Relaxed structures: amorphous SiO2/HfO2 with an oxide layer of 50% Pr and 50% Sc

Each slab has the added oxide between SiO2 below and HfO2 above. Learned potentials melted, quenched and relaxed it. DFT then relaxed only its middle, for up to 12 steps.

A slab (Hf24O108Pr4Sc4Si24), relaxed in r2SCAN:
164
Lattice="10.5 0 0 0 10.5 0 0 0 29" pbc="T T F"
O 3.771 7.743 5.221
O 9.585 5.311 5.324
O 9.465 2.635 5.447
O 9.933 0.17 5.499
O 1.26 6.575 5.498
O 5.697 9.625 5.501
O 1.648 9.165 5.598
O 7.476 1.032 5.861
Si 2.315 7.725 5.917
O 9.752 8.157 5.877
O 6.062 6.858 5.992
Si 5.131 8.196 6.008
Si 10.224 6.617 6.062
Si 9.016 1.282 6.215
O 4.958 1.707 6.198
Si 0.182 9.459 6.214
Si 6.038 0.501 6.324
Si 9.757 3.975 6.252
O 5.662 4.224 6.566
O 0.708 3.971 6.969
Si 4.71 3.021 7.136
O 3.136 3.356 7.164
Si 5.891 5.716 7.166
O 8.655 4.036 7.441
O 2.402 7.455 7.527
O 9.818 6.382 7.634
O 4.741 8.423 7.578
O 9.345 1.273 7.835
O 0.458 9.829 7.79
O 6.136 0.165 7.884
Si 1.774 3.389 8.034
O 4.539 5.926 8.057
O 7.151 5.95 8.155
Si 8.667 5.42 8.275
Si 3.788 7.325 8.334
O 1.317 1.88 8.465
Si 0.189 0.711 8.624
O 5.104 2.772 8.68
Si 5.682 1.228 9.114
O 2.026 4.339 9.296
O 9.031 5.257 9.842
O 3.452 7.471 9.915
O 4.395 0.655 9.964
O 10.304 0.372 10.118
O 6.926 1.226 10.168
O 1.233 8.707 10.762
Si 2.005 4.125 10.909
O 1.591 2.537 11.073
Si 2.677 8.095 11.209
Si 9.626 5.196 11.343
Si 0.17 9.821 11.259
O 0.689 4.904 11.416
Si 4.216 0.275 11.517
O 3.29 4.505 11.736
O 3.617 9.321 11.68
Si 6.887 1.337 11.802
O 9.311 9.142 11.781
O 6.416 2.883 12.073
O 9.548 6.593 12.128
O 8.816 4.063 12.175
O 5.64 0.359 12.296
O 0.897 0.261 12.391
Si 1.734 1.696 12.408
O 3.301 1.202 12.508
O 2.52 7.154 12.505
O 8.092 1.016 12.783
Si 7.386 3.846 12.93
Si 9.329 7.969 12.913
O 6.738 5.289 13.233
Pr 4.405 5.738 13.337
O 7.947 7.687 13.674
O 5.2 8.064 13.75
O 1.24 2.358 13.767
O 10.482 8.417 13.953
Sc 1.707 7.409 14.404
O 7.624 3.318 14.474
Si 6.616 8.124 14.499
O 4.371 3.82 14.688
Sc 7.831 1.076 14.793
Pr 4.512 10.269 14.82
Pr 0.909 0.098 14.92
O 2.571 8.994 14.94
O 6.855 9.638 14.99
Sc 7.972 5.498 15.063
O 2.738 6.006 15.351
Pr 2.182 3.612 15.483
O 9.757 5.983 15.589
O 6.54 6.9 15.6
O 9.532 1.028 15.741
O 2.837 1.246 15.723
O 6.111 1.458 15.761
Sc 5.727 3.44 15.968
O 7.276 4.739 16.813
O 1.215 5.04 17.336
O 4.574 5.046 17.297
O 1.148 7.629 17.338
O 1.116 2.431 17.428
O 4.545 7.607 17.448
O 4.561 10.343 17.383
O 1.022 10.392 17.401
O 4.572 2.471 17.516
Hf 10.026 6.379 17.524
O 8.002 10.286 17.539
O 7.986 2.293 17.581
Hf 2.877 6.319 17.619
O 8.148 7.325 17.639
Hf 6.237 6.387 17.666
Hf 2.807 1.047 17.776
Hf 9.709 1.019 17.803
Hf 6.312 0.966 17.869
O 9.658 4.816 18.79
Hf 1.04 3.73 18.962
Hf 7.968 3.701 18.971
Hf 4.537 3.796 19.044
Hf 1.064 8.942 18.973
Hf 4.534 8.938 18.992
Hf 8.079 8.858 19.003
O 2.826 4.899 19.174
O 6.324 4.891 19.189
O 2.803 10.081 19.216
O 9.812 10.053 19.238
O 6.266 10.03 19.299
O 2.792 2.351 19.422
O 9.841 2.351 19.427
O 2.796 7.547 19.382
O 9.946 7.547 19.409
O 6.274 7.551 19.414
O 6.266 2.31 19.463
O 1.055 3.458 21.098
O 4.561 3.457 21.092
O 8.059 3.458 21.095
O 1.06 8.709 21.108
O 4.562 8.71 21.109
O 8.064 8.712 21.11
O 1.06 0.931 21.296
O 4.56 0.93 21.295
O 8.06 0.931 21.303
O 1.062 6.183 21.296
O 4.561 6.183 21.292
O 8.061 6.186 21.297
Hf 2.81 2.047 21.579
Hf 6.31 2.046 21.58
Hf 9.809 2.049 21.584
Hf 2.812 7.3 21.589
Hf 6.311 7.301 21.589
Hf 9.811 7.301 21.59
Hf 1.06 4.712 22.683
Hf 4.56 4.71 22.677
Hf 8.058 4.71 22.681
Hf 1.06 9.965 22.691
Hf 4.559 9.964 22.692
Hf 8.06 9.963 22.695
O 2.811 3.419 23.048
O 6.309 3.416 23.049
O 2.81 0.614 23.113
O 6.307 0.612 23.116
O 9.811 0.614 23.117
O 9.806 3.418 23.056
O 2.812 5.859 23.11
O 6.308 5.858 23.11
O 9.81 5.859 23.11
O 2.81 8.671 23.062
O 6.312 8.668 23.064
O 9.813 8.671 23.066

A slab (Hf24O108Pr4Sc4Si24), relaxed in r2SCAN:
164
Lattice="10.5 0 0 0 10.5 0 0 0 29" pbc="T T F"
O 0.125 0.099 5.128
O 0.422 7.996 5.185
O 2.744 9.601 5.334
O 8.546 9.056 5.431
O 8.246 1.367 5.552
Si 1.164 9.407 5.593
O 7.656 3.997 5.736
O 8.871 6.288 5.695
Si 9.131 0.048 5.834
Si 9.46 7.758 5.915
O 4.395 0.877 6.284
O 6.388 6.367 6.271
O 4.925 8.612 6.349
Si 7.792 2.586 6.542
Si 7.702 5.45 6.471
Si 3.871 9.848 6.519
O 3.899 6.18 6.992
Si 5.206 7.167 7.032
O 3.931 3.467 7.096
O 6.352 2.299 7.195
O 1.158 9.436 7.205
Si 4.771 2.083 7.327
O 9.299 10.493 7.464
O 9.624 7.905 7.551
O 8.867 2.793 7.753
Si 3.706 4.853 7.927
Si 10.282 9.322 8.011
O 7.91 5.144 8.076
O 3.472 9.816 8.107
O 2.251 5.004 8.626
O 5.641 7.363 8.597
O 4.45 1.598 8.841
Si 8.786 3.986 8.864
O 4.91 4.864 9.091
O 10.18 4.692 9.196
Si 3.46 0.342 9.33
O 2.117 1.182 9.557
O 10.469 9.537 9.615
Si 1.154 4.792 9.818
Si 5.35 6.333 9.83
O 7.873 3.486 10.082
O 9.152 1.227 10.24
O 1.335 3.411 10.617
O 1.37 6.122 10.711
O 4.01 6.581 10.693
O 3.975 10.169 10.687
O 6.634 6.213 10.767
Si 10.041 0.029 10.86
Pr 5.187 2.906 10.94
Si 1.83 1.92 11.016
Si 8.266 2.254 11.14
O 6.853 1.605 11.489
O 0.791 0.814 11.619
Si 2.638 6.666 11.577
O 3.156 2.181 11.896
O 2.526 8.26 11.895
O 9.228 9.748 11.997
Si 3.704 9.41 12.133
O 9.282 2.972 12.173
Si 6.93 5.582 12.277
O 6.174 4.194 12.373
O 8.534 5.483 12.524
O 5.15 8.783 12.492
O 2.691 5.793 12.921
Si 9.338 4.218 13.232
O 3.029 10.261 13.293
O 6.232 6.535 13.382
O 0.385 4.646 13.516
Si 8.647 9.943 13.553
Si 6.029 8.115 13.696
O 7.542 8.708 13.746
O 8.006 0.842 13.87
Si 1.506 5.704 14.137
O 0.879 7.196 14.215
Sc 1.394 9.149 14.18
Pr 3.493 1.929 14.492
O 8.52 3.746 14.521
O 9.905 9.5 14.48
Sc 6.877 2.191 14.911
O 5.185 3.442 15.037
O 5.207 8.102 15.075
O 5.34 0.696 15.303
O 2.391 5.236 15.41
O 1.839 2.117 15.838
Pr 9.252 7.553 15.88
O 2.082 9.4 15.877
Pr 4.901 5.454 16.116
O 10.336 5.603 16.188
Sc 9.027 4.071 16.488
Hf 5.392 9.626 16.488
O 7.669 2.41 16.617
O 7.548 5.763 16.55
O 7.266 8.947 16.63
Hf 1.539 5.514 17.445
O 0.29 3.638 17.664
O 3.379 6.376 17.724
O 0.924 7.544 17.739
O 4.095 8.697 17.66
Hf 1.77 2.127 17.776
O 0.734 0.348 17.876
Hf 2.052 9.312 17.856
O 3.303 0.668 18.014
O 2.983 3.813 18.038
O 8.835 7.493 18.22
O 8.668 0.349 18.362
O 6.029 10.444 18.439
O 8.363 4.004 18.465
O 5.628 5.016 18.461
Sc 7.465 2.011 18.551
Hf 7.448 5.856 18.575
Hf 7.605 9.169 18.618
O 6.296 7.558 19.141
Hf 4.316 7.37 19.34
O 5.675 2.336 19.367
O 0.712 5.569 19.408
Hf 4.473 0.613 19.636
Hf 4.302 3.896 19.585
Hf 10.189 0.413 19.695
O 0.724 2.185 19.708
Hf 10.031 3.842 19.689
Hf 10.301 7.42 19.683
O 0.859 9.153 19.739
O 3.614 9.168 20.081
O 3.336 2.177 20.217
O 8.737 2.152 20.198
O 3.582 5.692 20.229
O 8.745 5.776 20.196
O 8.824 9.102 20.234
O 4.703 0.424 21.813
O 9.955 0.425 21.825
O 4.703 3.931 21.818
O 9.954 3.928 21.826
O 4.702 7.424 21.815
O 9.955 7.422 21.825
O 2.176 0.424 22.011
O 7.427 0.425 22.015
O 2.173 3.928 22.005
O 7.428 3.926 22.015
O 2.172 7.421 22.011
O 7.427 7.425 22.017
Hf 3.292 2.177 22.293
Hf 8.545 2.175 22.305
Hf 3.293 5.675 22.298
Hf 8.545 5.677 22.309
Hf 3.291 9.173 22.295
Hf 8.543 9.175 22.307
Hf 0.71 0.423 23.406
Hf 5.953 0.424 23.399
Hf 0.711 3.924 23.407
Hf 5.957 3.925 23.403
Hf 0.708 7.422 23.409
Hf 5.952 7.425 23.404
O 1.857 2.177 23.822
O 4.66 2.176 23.767
O 7.101 2.175 23.827
O 9.915 2.175 23.78
O 1.857 5.67 23.829
O 4.659 5.684 23.776
O 7.1 5.673 23.831
O 9.912 5.681 23.786
O 1.858 9.172 23.828
O 4.66 9.176 23.768
O 7.101 9.175 23.831
O 9.916 9.176 23.778

A slab (Hf24O108Pr4Sc4Si24), relaxed in r2SCAN:
164
Lattice="10.5 0 0 0 10.5 0 0 0 29" pbc="T T F"
O 7.008 1.477 5.36
O 7.602 4.289 5.393
O 7.91 9.407 5.445
O 3.692 1.853 5.56
O 8.846 6.849 5.618
O 3.615 4.779 5.661
O 2.352 7.379 5.736
O 5.194 10.15 5.764
O 0.074 8.82 5.968
Si 6.789 10.482 6.004
Si 7.038 2.917 6.13
O 2.514 9.981 6.062
Si 9.007 8.393 6.171
Si 3.836 0.393 6.314
Si 3.943 3.288 6.315
Si 7.943 5.652 6.265
Si 2.973 6.073 6.483
Si 1.629 8.667 6.456
O 6.534 6.389 6.577
O 5.534 3.272 6.67
O 1.665 5.462 7.234
O 8.116 2.613 7.296
O 2.869 3.189 7.544
O 4.109 6.675 7.489
O 8.678 5.124 7.629
O 6.96 10.434 7.625
O 0.127 3.354 7.848
O 8.649 8.45 7.769
O 3.984 0.674 7.919
Si 5.672 6.67 7.909
Si 1.584 4.051 8.012
Si 9.042 3.619 8.144
O 1.655 8.47 8.083
Si 7.398 9.168 8.545
O 6.181 8.06 8.604
O 5.913 5.393 8.877
Si 3.617 0.681 9.512
O 1.706 4.174 9.642
Si 1.453 8.959 9.617
O 8.83 3.545 9.74
O 2.268 10.334 9.75
O 10.415 9.214 10.05
O 7.84 9.59 10.027
O 3.223 2.132 10.108
O 4.855 0.077 10.403
Si 5.808 5.179 10.432
O 4.238 5.178 10.676
O 2.071 7.898 10.666
Si 2.084 3.068 10.775
O 6.51 3.78 10.91
Si 9.093 9.178 10.98
O 6.431 6.509 11.116
Si 8.117 3.709 11.171
O 0.763 2.285 11.334
O 8.882 7.615 11.518
O 8.394 5.102 11.957
Si 4.86 10.192 12.006
O 8.691 2.494 12.133
O 2.686 3.782 12.116
Si 7.727 6.587 12.062
Si 3.691 5.045 12.165
Si 2.657 7.988 12.184
O 4.103 8.745 12.162
O 9.14 10.021 12.336
Si 10.331 2.691 12.615
O 2.871 6.402 12.569
O 4.058 0.859 12.786
O 6.27 10.008 12.822
O 0.014 4.185 13.073
O 1.648 8.738 13.205
O 4.766 4.847 13.339
Sc 7.84 0.663 13.523
O 7.34 6.944 13.57
O 10.487 1.652 13.871
Pr 9.901 8.103 14.054
O 6.413 2.012 14.262
Hf 4.495 1.531 14.589
O 0.981 6.439 14.743
O 2.317 0.949 14.904
O 3.67 7.876 14.893
Pr 6.68 4.435 15.018
Sc 10.349 4.825 14.964
Pr 3.045 5.534 14.988
Pr 5.877 8.317 14.981
Sc 2.361 9.31 15.11
O 8.349 9.981 15.074
Si 1.029 1.906 15.167
O 1.446 3.461 15.305
O 8.784 3.538 15.457
O 8.999 6.478 15.531
O 4.354 3.285 15.652
O 4.618 10.412 15.739
O 0.443 9.237 15.828
O 5.268 6.13 16.11
O 0.159 1.5 16.517
Hf 9.459 10.218 16.815
Sc 9.248 3.149 17.349
O 0 4.9 17.273
O 7.844 4.975 17.401
O 2.811 5.114 17.388
O 5.557 8.522 17.389
O 8.253 1.297 17.454
O 2.834 1.375 17.544
Hf 9.227 6.516 17.472
O 8.463 8.5 17.493
O 2.971 8.563 17.479
Hf 3.919 3.178 17.631
Hf 4.353 6.748 17.838
Hf 4.29 10.289 17.838
O 5.352 1.766 17.952
O 5.128 4.574 18.351
O 0.416 10.136 18.564
O 0.423 6.921 18.669
Hf 1.399 4.957 18.832
O 0.316 3.057 18.9
Hf 7.023 1.305 19.024
Hf 1.429 1.409 18.963
Hf 1.625 8.504 18.998
Hf 6.979 8.524 18.971
Hf 6.851 5.055 19.101
O 5.727 6.845 19.25
O 5.707 10.158 19.24
O 7.849 3.197 19.416
O 2.798 3.259 19.408
O 2.882 6.729 19.45
O 8.208 6.682 19.42
O 2.901 10.217 19.5
O 8.176 10.174 19.545
O 1.701 1.468 21.124
O 6.951 1.45 21.123
O 1.702 4.962 21.117
O 6.951 4.951 21.118
O 1.701 8.47 21.121
O 6.951 8.454 21.121
O 4.231 1.459 21.317
O 9.48 1.461 21.319
O 4.23 4.958 21.313
O 9.48 4.958 21.319
O 4.23 8.462 21.315
O 9.478 8.463 21.321
Hf 3.115 3.209 21.602
Hf 8.366 3.208 21.605
Hf 3.119 6.71 21.599
Hf 8.368 6.707 21.604
Hf 3.114 10.211 21.606
Hf 8.364 10.21 21.608
Hf 0.451 1.463 22.711
Hf 5.7 1.454 22.708
Hf 0.456 4.961 22.706
Hf 5.703 4.953 22.703
Hf 0.453 8.464 22.708
Hf 5.702 8.454 22.706
O 1.749 3.217 23.079
O 4.554 3.207 23.13
O 6.995 3.202 23.076
O 9.806 3.213 23.135
O 1.752 6.714 23.072
O 4.558 6.707 23.127
O 7 6.698 23.076
O 9.811 6.713 23.13
O 1.746 10.215 23.081
O 4.553 10.207 23.134
O 6.995 10.199 23.082
O 9.804 10.216 23.137

A slab (Hf24O108Pr4Sc4Si24), relaxed in r2SCAN:
164
Lattice="10.5 0 0 0 10.5 0 0 0 29" pbc="T T F"
O 9.705 2.914 5.244
O 0.666 5.363 5.162
O 2.442 7.147 5.531
O 4.953 0.424 5.602
O 10.183 0.298 5.671
O 7.594 1.298 5.682
O 0.193 8.203 5.768
O 2.316 9.972 5.768
Si 9.18 1.547 6.02
Si 10.303 4.247 5.977
O 4.221 5.457 6.01
Si 0.956 6.766 5.985
O 5.508 2.968 6.137
O 4.506 8.368 6.23
Si 0.749 9.684 6.234
Si 6.073 1.426 6.284
O 6.653 5.391 6.275
Si 3.874 9.891 6.305
O 9.153 5.271 6.436
Si 3.725 6.947 6.467
Si 5.353 4.503 6.654
O 0.578 3.699 7.298
Si 7.882 5.614 7.281
O 9.308 1.839 7.619
O 0.909 6.389 7.584
O 6.154 0.969 7.85
O 7.91 7.113 7.931
O 0.769 9.697 7.867
O 3.804 10.355 7.869
O 3.369 6.848 8.064
O 5.13 4.514 8.275
Si 10.492 2.656 8.394
O 7.689 4.542 8.502
Si 4.909 0.551 8.819
O 1.204 1.643 8.772
Si 2.011 6.292 8.77
Si 0.792 0.136 9.195
Si 6.372 4.318 9.384
Si 7.649 7.699 9.38
O 8.028 9.247 9.477
O 6.081 7.426 9.636
O 9.732 3.167 9.682
O 5.501 9.865 9.72
O 2.183 5.097 9.831
O 6.534 2.848 9.945
O 1.434 7.436 9.919
O 9.899 0.294 10.037
O 4.543 1.525 10.057
O 1.94 10.058 10.158
O 8.562 6.96 10.48
O 3.765 8.101 10.523
Si 5.304 8.523 10.552
Si 2.261 8.584 10.699
Si 8.528 10.198 10.67
O 6.703 5.168 10.776
Si 5.95 1.731 10.929
O 7.309 0.731 11.115
Si 9.544 3.29 11.255
O 9.683 4.923 11.387
Si 8.199 5.672 11.362
Sc 1.978 5.532 11.863
O 0.148 2.33 11.96
O 8.177 3.061 12.029
O 5.878 8.547 12.029
O 8.949 9.4 12.021
O 2.03 8.662 12.29
O 5.55 2.023 12.473
O 2.245 3.643 12.71
O 7.87 5.946 12.904
O 3.371 6.118 13.054
Si 0.9 2.914 13.254
Pr 5.625 6.663 13.272
O 0.554 6.772 13.253
Sc 7.423 1.898 13.367
Si 1.282 8.171 13.618
Si 9.128 9.527 13.628
O 10.409 4.037 13.964
O 0.246 9.43 13.991
O 8.588 0.467 14.087
Pr 3.856 2.674 14.296
Sc 9.362 6.019 14.291
O 1.346 1.938 14.471
O 8.537 8.238 14.456
O 5.087 4.723 14.881
O 2.157 8.189 14.984
O 7.023 2.781 15.091
O 5.08 7.788 15.208
O 3.715 0.51 15.316
Pr 3.279 6.101 15.734
O 2.514 3.906 15.834
O 7.919 5.699 15.754
O 6.627 10.442 15.813
Hf 0.543 3.642 15.919
O 0.078 5.732 15.942
Pr 1.594 10.265 16.024
Hf 4.881 9.536 16.097
O 9.642 2.256 16.246
Sc 7.745 8.671 16.335
Hf 6.456 4.415 16.388
Hf 7.86 1.445 16.538
O 9.019 10.155 16.854
O 4.78 5.176 17.486
O 3.491 9.304 17.494
O 6.526 2.697 17.552
Hf 9.395 5.791 17.639
O 6.131 8.743 17.693
O 0.276 4.148 17.84
O 8.393 7.562 17.88
O 0.702 9.12 17.962
O 7.777 4.756 18.153
Hf 9.858 0.077 18.622
O 8.324 1.412 18.695
O 0.818 1.453 18.737
O 2.899 6.956 19.053
O 10.409 6.422 19.191
Hf 4.181 8.627 19.297
Hf 7.528 3.183 19.4
Hf 4.278 5.309 19.389
Hf 0.764 3.247 19.526
Hf 1.074 7.923 19.511
Hf 7.202 8.118 19.457
O 5.565 6.933 19.617
O 2.501 4.241 19.907
O 9.381 3.821 20.041
O 5.814 4.131 20.006
O 9.28 9.261 19.97
O 5.899 9.532 20.035
O 2.489 9.379 20.056
O 4.142 2.869 21.647
O 7.641 2.873 21.646
O 0.648 8.123 21.634
O 4.142 8.121 21.644
O 7.641 8.123 21.637
O 0.639 2.872 21.652
O 4.146 0.148 21.843
O 0.645 0.152 21.83
O 7.643 0.151 21.838
O 0.647 5.397 21.836
O 4.145 5.397 21.837
O 7.645 5.401 21.835
Hf 2.395 4.282 22.13
Hf 5.895 4.283 22.126
Hf 9.393 4.285 22.131
Hf 2.394 9.534 22.122
Hf 5.895 9.535 22.128
Hf 9.394 9.538 22.116
Hf 0.644 1.617 23.232
Hf 4.145 1.62 23.232
Hf 7.645 1.622 23.23
Hf 0.647 6.874 23.22
Hf 4.146 6.868 23.227
Hf 7.646 6.873 23.223
O 9.397 0.474 23.648
O 2.394 2.914 23.606
O 5.892 2.914 23.601
O 9.388 2.918 23.608
O 9.396 5.728 23.65
O 2.389 8.166 23.597
O 5.898 8.163 23.6
O 9.396 8.169 23.587
O 2.391 0.471 23.651
O 5.897 0.472 23.658
O 2.397 5.724 23.652
O 5.896 5.722 23.651

A slab (Hf24O108Pr4Sc4Si24), relaxed in r2SCAN:
164
Lattice="10.5 0 0 0 10.5 0 0 0 30" pbc="T T F"
O 9.567 7.525 5.52
O 6.724 8.22 5.499
O 1.742 6.793 5.976
O 4.538 7.1 6.02
Si 8.147 7.855 6.288
Si 5.357 8.448 6.437
Si 0.199 6.823 6.499
O 7.968 3.675 6.669
O 10.166 5.298 6.748
Si 3.17 6.574 6.748
O 4.016 9.436 6.779
O 5.403 3.307 6.949
O 6.979 1.038 6.961
O 3.407 5.007 7
O 7.877 6.436 7.133
O 8.493 9.266 7.07
Si 6.842 2.643 7.297
Si 8.683 5.002 7.354
O 6.141 8.973 7.794
Si 7.304 10.127 7.782
Si 4.506 4.257 7.916
O 0.11 7.643 7.9
O 3.148 7.397 8.153
Si 3.329 9.028 8.228
O 1.824 9.548 8.477
O 5.345 5.358 8.829
O 6.963 2.756 8.907
O 3.683 3.305 8.927
O 8.854 4.557 8.928
Si 0.592 8.653 9.064
O 7.638 0.006 9.308
O 4.172 9.455 9.544
O 10.077 9.801 9.548
O 9.391 1.949 9.554
Si 8.362 3.194 9.666
Si 9.016 0.404 10.082
O 2.217 5.305 10.07
Si 2.939 3.873 10.238
O 1.17 7.783 10.299
Si 5.073 5.713 10.412
O 4.22 7.076 10.661
Si 4.722 8.638 10.825
O 2.12 2.711 10.939
O 6.33 8.474 11.007
O 4.293 4.401 11.116
Si 1.507 6.406 11.057
O 8.191 3.478 11.244
O 6.412 5.836 11.259
O 0.122 5.636 11.382
O 8.569 7.184 11.395
O 8.74 0.414 11.654
Si 7.023 7.252 11.838
O 4.213 9.393 12.155
Si 9.563 6.358 12.354
O 5.441 1.315 12.53
Si 1.566 2.448 12.487
O 2.147 6.761 12.522
O 0.055 3.019 12.555
Si 9.019 3.489 12.648
O 1.603 0.854 12.761
Sc 4.566 3.117 12.84
O 8.914 5.071 13.161
Si 4.897 10.433 13.205
Sc 7.767 0.715 13.321
O 10.258 7.452 13.307
O 2.672 3.182 13.385
O 6.913 7.256 13.421
O 8.2 2.663 13.752
Si 1.335 7.494 13.784
O 1.823 9.018 13.91
O 6.22 9.909 13.958
Si 2.066 0.1 14.15
O 3.73 0.328 14.296
O 5.403 3.598 14.41
O 8.653 10.224 14.801
Sc 7.604 8.475 14.938
Pr 7.205 4.888 15.163
O 1.382 6.703 15.171
O 1.382 0.745 15.415
O 8.523 6.796 15.626
O 5.481 6.235 16.001
Pr 5.024 2.096 16.233
Pr 9.988 0.401 16.609
Sc 10.112 6.781 16.712
O 6.685 8.637 16.716
O 7.03 3.233 16.783
Pr 2.797 5.746 16.763
O 3.699 3.619 16.997
Si 5.552 7.485 16.998
O 0.078 8.732 17.008
O 4.019 8.017 17.134
O 0.419 4.966 17.189
O 9.381 2.108 18.361
O 5.991 7.083 18.525
O 5.308 1.949 18.551
O 9.063 7.362 18.645
O 1.939 2.315 18.741
O 1.893 7.424 18.659
Hf 7.245 3.412 18.8
Hf 0.296 3.64 18.824
O 8.854 4.634 18.826
O 1.938 10.022 18.817
O 8.977 9.978 18.757
O 5.528 4.536 18.89
O 2.269 4.828 18.872
O 5.467 9.701 18.902
Hf 3.558 8.776 19.027
Hf 3.755 3.38 19.118
Hf 0.247 8.677 19.106
Hf 7.327 8.669 19.109
O 7.289 1.952 20.201
Hf 5.479 0.743 20.261
Hf 9.08 0.934 20.251
Hf 1.93 0.961 20.317
Hf 5.593 5.979 20.316
Hf 8.991 6.049 20.3
Hf 2.029 6.147 20.343
O 3.86 7.232 20.282
O 3.761 1.954 20.572
O 0.207 2.075 20.559
O 0.297 4.749 20.609
O 0.242 7.257 20.579
O 7.307 7.284 20.578
O 0.22 10.012 20.727
O 3.715 9.966 20.746
O 7.272 9.975 20.729
O 3.817 4.732 20.801
O 7.261 4.721 20.763
O 2.011 0.626 22.42
O 5.523 0.627 22.417
O 9.016 0.633 22.418
O 2.02 5.876 22.413
O 5.515 5.878 22.415
O 9.015 5.881 22.412
O 2.017 3.346 22.608
O 5.516 3.349 22.605
O 9.016 3.353 22.613
O 2.014 8.599 22.61
O 5.515 8.6 22.614
O 9.015 8.604 22.609
Hf 0.267 4.465 22.895
Hf 3.766 4.465 22.896
Hf 7.265 4.467 22.895
Hf 0.265 9.719 22.901
Hf 3.765 9.713 22.9
Hf 7.265 9.719 22.902
Hf 2.015 1.879 24.003
Hf 5.517 1.881 24
Hf 9.016 1.88 24.004
Hf 2.014 7.126 23.998
Hf 5.514 7.128 24.001
Hf 9.014 7.131 23.997
O 0.263 0.585 24.378
O 3.768 0.584 24.37
O 7.27 0.586 24.378
O 0.267 3.028 24.427
O 3.766 3.026 24.426
O 7.263 3.029 24.424
O 0.268 5.834 24.367
O 3.766 5.832 24.37
O 7.264 5.835 24.369
O 0.263 8.276 24.425
O 3.762 8.274 24.429
O 7.266 8.277 24.427

A slab (Hf24O108Pr4Sc4Si24), relaxed in r2SCAN:
164
Lattice="10.5 0 0 0 10.5 0 0 0 29" pbc="T T F"
O 8.241 4.316 5.116
O 5.349 4.508 5.248
O 0.232 5.026 5.235
O 10.277 2.437 5.637
O 2.716 5.594 5.649
O 0.695 7.567 5.706
Si 9.689 3.949 5.821
Si 6.854 4.629 5.931
O 0.072 10.287 5.884
O 8.18 1.117 6.078
Si 1.188 6.043 6.053
O 2.595 9.152 6.064
Si 3.985 4.705 6.174
O 5.634 1.477 6.297
Si 9.772 1.103 6.436
O 3.477 3.138 6.413
O 6.851 6.189 6.44
Si 0.996 9.025 6.372
O 5.046 8.304 6.877
Si 7.044 1.832 6.992
Si 4.295 1.884 7.11
O 6.988 3.467 7.082
Si 3.743 9.258 7.214
O 3.729 0.395 7.427
O 9.613 4.097 7.449
O 4.532 5.652 7.425
Si 5.669 6.847 7.38
O 0.929 5.877 7.664
O 0.747 9.041 7.983
O 9.845 1.242 8.087
O 7.288 1.22 8.489
O 4.702 2.615 8.494
Si 10.188 5.199 8.487
O 3.22 8.6 8.607
O 8.946 6.193 8.771
O 6.398 7.083 8.805
O 8.371 9.162 8.815
Si 8.62 0.374 9.027
Si 7.978 7.527 9.218
Si 1.725 8.618 9.244
O 2.622 3.807 9.821
O 0.085 4.417 9.807
Si 3.988 2.891 9.883
O 1.52 7.261 10.061
O 1.653 9.899 10.273
O 3.474 1.409 10.372
O 8.862 0.634 10.624
O 0.918 1.97 10.612
Si 1.188 3.561 10.569
O 5.039 3.712 10.774
O 8.001 7.544 10.834
Si 2.035 0.827 10.852
Sc 2.011 6.181 11.658
O 8.193 5.07 11.793
O 7.724 2.539 12.039
O 1.216 4.26 12.024
Si 8.38 6.643 12.114
Si 8.631 1.192 12.187
Si 4.659 4.235 12.275
O 3.809 5.603 12.277
O 2.256 0.624 12.469
O 9.959 6.914 12.459
O 1.858 7.922 12.747
O 3.699 3.005 12.764
Si 7.606 3.951 12.84
O 7.774 0.105 13.064
O 6.022 4.255 13.139
O 9.88 1.48 13.197
Sc 3.428 9.217 13.166
O 5.303 8.569 13.347
Si 3.158 1.669 13.433
O 7.429 6.949 13.372
Si 0.505 7.441 13.617
O 4.317 0.596 13.713
Pr 0.228 3.699 14.156
O 8.469 3.983 14.194
Sc 6.156 10.426 14.2
O 1.099 6.057 14.251
Si 6.316 7.655 14.321
O 10.403 8.576 14.527
O 2.197 2.154 14.618
O 3.14 8.859 14.99
O 7.098 8.842 15.124
Pr 9.154 10.276 15.164
O 5.474 6.678 15.283
Pr 3.079 6.452 15.678
O 6.638 0.888 15.824
O 3.905 4.24 15.841
O 0.754 0.499 16.329
O 1.111 4.02 16.404
Hf 2.828 2.758 16.505
O 3.777 0.906 16.578
Hf 2.454 9.786 16.591
O 1.673 7.908 16.936
Pr 5.957 4.676 17.087
Hf 5.817 1.081 17.608
O 6.987 2.683 17.717
O 7.148 6.583 17.789
O 4.319 6.348 17.924
O 4.026 9.188 17.892
O 9.408 9.771 17.938
O 9.58 2.701 18.027
O 4.402 2.867 18.001
O 6.63 9.709 18.041
O 9.957 6.163 18.153
Hf 0.132 0.941 18.255
Hf 0.296 4.348 18.277
Hf 5.774 7.935 18.343
O 1.74 2.312 18.414
Sc 0.371 8.066 18.468
O 1.563 10.049 18.655
O 2.025 4.684 19.199
Hf 8.078 2.809 19.508
O 7.168 4.586 19.493
Hf 8.319 6.259 19.524
O 7.036 1.046 19.641
Hf 3.305 2.831 19.645
Hf 8.12 9.774 19.598
Hf 3.275 6.181 19.654
O 1.965 7.726 19.7
Hf 3.162 9.485 19.685
O 7.101 7.967 19.882
O 4.018 0.907 19.993
O 9.655 0.883 20.063
O 9.673 4.375 20.063
O 4.519 7.922 20.1
O 9.6 8.025 20.078
O 4.372 4.478 20.179
O 3.2 2.698 21.749
O 8.449 2.692 21.75
O 3.199 6.193 21.749
O 8.448 6.196 21.749
O 3.198 9.692 21.748
O 8.448 9.694 21.75
O 0.479 2.693 21.945
O 5.728 2.693 21.947
O 0.477 6.189 21.946
O 5.727 6.195 21.944
O 0.475 9.692 21.946
O 5.728 9.694 21.946
Hf 4.616 0.943 22.23
Hf 9.864 0.943 22.232
Hf 4.614 4.444 22.232
Hf 9.864 4.441 22.233
Hf 4.614 7.944 22.231
Hf 9.863 7.94 22.231
Hf 1.952 2.692 23.335
Hf 7.201 2.693 23.336
Hf 1.951 6.19 23.336
Hf 7.2 6.194 23.334
Hf 1.95 9.691 23.333
Hf 7.202 9.693 23.337
O 3.248 0.945 23.701
O 8.498 0.946 23.707
O 3.248 4.446 23.708
O 8.495 4.444 23.704
O 3.248 7.943 23.706
O 8.499 7.943 23.708
O 0.806 0.943 23.758
O 6.056 0.943 23.761
O 0.805 4.441 23.762
O 6.054 4.445 23.759
O 0.807 7.941 23.756
O 6.057 7.946 23.758
